Relaxed surfaces of Mo13C10 (Immm)

Miller indices refer to the conventional cell with roughly a = 2.9 Å, b = 2.9 Å, c = 59.5 Å. A slab's termination, or an adsorbate's site, needn't be the most stable one. Unless it was free, the lattice is the bulk crystal's, which may come from another functional.

A (001) slab (10 C and 13 Mo atoms), relaxed in r2SCAN:
23
Lattice="2.8898 0 0 0 2.9558 0 0 0 42.4467" pbc="T T F"
C 0 0 7.248
Mo 1.445 1.478 7.592
Mo 0 0 9.447
Mo 1.445 1.478 11.338
C 0 0 12.033
Mo 1.445 0 13.763
C 0 1.478 14.583
Mo 1.445 1.478 16.256
C 0 0 17.082
Mo 1.445 0 18.743
C 0 1.478 19.573
Mo 1.445 1.478 21.223
C 0 1.478 22.874
Mo 1.445 0 23.704
C 0 0 25.364
Mo 1.445 1.478 26.191
C 0 1.478 27.864
Mo 1.445 0 28.684
C 0 0 30.414
Mo 1.445 1.478 31.109
Mo 0 0 33
Mo 1.445 1.478 34.855
C 0 0 35.199
